Relaxed crystal structures

Co2Ni8Ge (C2/m), relaxed in r2SCAN:
{"group": "C2/m", "cell": {"a": 12.669, "b": 3.525, "c": 5.469, "beta": 103.97}, "sites": [["Co", "4i", 0.2728, 0, 0.3675], ["Ni", "4i", 0.0912, 0, 0.4535], ["Ni", "4i", 0.1835, 0, 0.9105], ["Ni", "4i", 0.3617, 0, 0.8138], ["Ni", "4i", 0.4521, 0, 0.2747], ["Ge", "2a", 0, 0, 0]]}

YbNiGe (Pnma), relaxed in r2SCAN:
{"group": "Pnma", "cell": {"a": 6.887, "b": 4.216, "c": 7.095}, "sites": [["Yb", "4c", -0.0089, 0.25, 0.6992], ["Ni", "4c", 0.1856, 0.25, 0.0836], ["Ge", "4c", 0.8081, 0.25, 0.089]]}

LaNiGe (I41md), relaxed in r2SCAN:
{"group": "I4_1md", "cell": {"a": 4.217, "c": 14.254}, "sites": [["La", "4a", 0, 0, 0], ["Ni", "4a", 0, 0, 0.589], ["Ge", "4a", 0, 0, 0.4201]]}

YNiGe (I41md), relaxed in r2SCAN:
{"group": "I4_1md", "cell": {"a": 4.028, "c": 13.869}, "sites": [["Y", "4a", 0, 0, 0], ["Ni", "4a", 0, 0, 0.5861], ["Ge", "4a", 0, 0, 0.4181]]}

Nd2NiGe3 (Imm2), relaxed in r2SCAN:
{"group": "Imm2", "cell": {"a": 4.177, "b": 4.213, "c": 14.389}, "sites": [["Nd", "2a", 0, 0, 0.002], ["Nd", "2b", 0, 0.5, 0.2508], ["Ni", "2a", 0, 0, 0.5891], ["Ge", "2a", 0, 0, 0.4303], ["Ge", "2b", 0, 0.5, 0.6588], ["Ge", "2b", 0, 0.5, 0.8316]]}

YNiGe (Imm2), relaxed in r2SCAN:
{"group": "Imm2", "cell": {"a": 4.162, "b": 7.33, "c": 7.136}, "sites": [["Y", "2a", 0, 0, 0.548], ["Y", "2b", 0, 0.5, 0.5109], ["Ni", "4d", 0, 0.2167, 0.1981], ["Ge", "4d", 0, 0.267, 0.865]]}

YNiGe (P63/mmc), relaxed in r2SCAN:
{"group": "P6_3/mmc", "cell": {"a": 4.088, "c": 7.693}, "sites": [["Y", "2a", 0, 0, 0], ["Ni", "2c", "1/3", "2/3", 0.25], ["Ge", "2d", "1/3", "2/3", 0.75]]}
